Relaxed structures: TaPdNiTe3

Sheets with different numbers of layers were taken from layered TaPdNiTe3, stacked as in the bulk. Each sheet stands free in vacuum, and its atoms and in-plane lattice relaxed.

TaPdNiTe3 (P21/m), relaxed in rVV10:
{"group": "P2_1/m", "cell": {"a": 7.728, "b": 3.804, "c": 10.446, "beta": 106.13}, "sites": [["Ni", "2e", 0.0446, 0.75, 0.4346], ["Pd", "2e", 0.386, 0.25, 0.9081], ["Ta", "2e", 0.1978, 0.75, 0.6977], ["Te", "2e", 0.0222, 0.25, 0.8237], ["Te", "2e", 0.2783, 0.25, 0.5065], ["Te", "2e", 0.4316, 0.25, 0.1854]]}

A sheet of TaPdNiTe3 (P21/m), 1 layer, relaxed in r2SCAN+D3(BJ):
12
Lattice="10.9948 0 0 0 3.7109 0 0 0 17.1987" pbc="T T F"
Te 1.268 2.783 6.611
Te 4.733 0.928 6.693
Te 8.16 2.783 6.801
Ni 3.475 2.783 7.871
Ta 6.014 2.783 8.513
Pd 10.412 2.783 8.518
Ta 1.659 0.928 8.686
Pd 8.255 0.928 8.68
Ni 4.198 0.928 9.328
Te 10.508 0.928 10.398
Te 2.94 2.783 10.506
Te 6.405 0.928 10.588

A sheet of TaPdNiTe3 (P21/m), 1 layer, relaxed in rVV10:
12
Lattice="11.1476 0 0 0 3.7499 0 0 0 17.1987" pbc="T T F"
Te 4.827 0.937 6.646
Te 1.292 2.812 6.554
Te 8.268 2.812 6.755
Ni 3.525 2.812 7.853
Ta 6.1 2.812 8.521
Pd 10.566 2.812 8.499
Ta 1.679 0.937 8.677
Pd 8.361 0.937 8.7
Ni 4.255 0.937 9.346
Te 10.659 0.937 10.444
Te 6.488 0.937 10.645
Te 2.952 2.812 10.553

A sheet of TaPdNiTe3 (P21/m), 2 layers, relaxed in r2SCAN+D3(BJ):
24
Lattice="10.9932 0 0 0 3.7162 0 0 0 24.1715" pbc="T T F"
Te 1.277 2.787 6.588
Te 4.738 0.929 6.713
Te 8.134 2.787 6.811
Ni 3.477 2.787 7.879
Ta 6.005 2.787 8.543
Pd 10.398 2.787 8.48
Ta 1.654 0.929 8.657
Pd 8.243 0.929 8.693
Ni 4.193 0.929 9.358
Te 10.497 0.929 10.353
Te 2.899 2.787 10.487
Te 6.407 0.929 10.613
Te 8.936 2.787 13.558
Te 1.451 0.929 13.684
Te 4.847 2.787 13.818
Ni 0.158 2.787 14.814
Ta 2.696 2.787 15.515
Pd 7.1 2.787 15.478
Ta 9.339 0.929 15.629
Pd 4.945 0.929 15.691
Ni 0.873 0.929 16.292
Te 7.21 0.929 17.36
Te 10.606 2.787 17.458
Te 3.074 0.929 17.584

A sheet of TaPdNiTe3 (P21/m), 2 layers, relaxed in rVV10:
24
Lattice="11.1591 0 0 0 3.7588 0 0 0 24.1715" pbc="T T F"
Te 1.314 2.819 6.493
Te 4.846 0.94 6.627
Te 8.258 2.819 6.726
Ni 3.541 2.819 7.823
Pd 10.574 2.819 8.42
Ta 6.106 2.819 8.513
Ta 1.686 0.94 8.609
Pd 8.366 0.94 8.672
Ni 4.265 0.94 9.336
Te 10.667 0.94 10.359
Te 2.925 2.819 10.496
Te 6.507 0.94 10.635
Te 9.068 2.819 13.537
Te 1.491 0.94 13.676
Te 4.909 2.819 13.812
Ni 0.151 2.819 14.836
Pd 7.21 2.819 15.5
Ta 2.73 2.819 15.562
Ta 9.469 0.94 15.659
Pd 5.002 0.94 15.752
Ni 0.875 0.94 16.348
Te 7.317 0.94 17.445
Te 10.729 2.819 17.544
Te 3.102 0.94 17.679
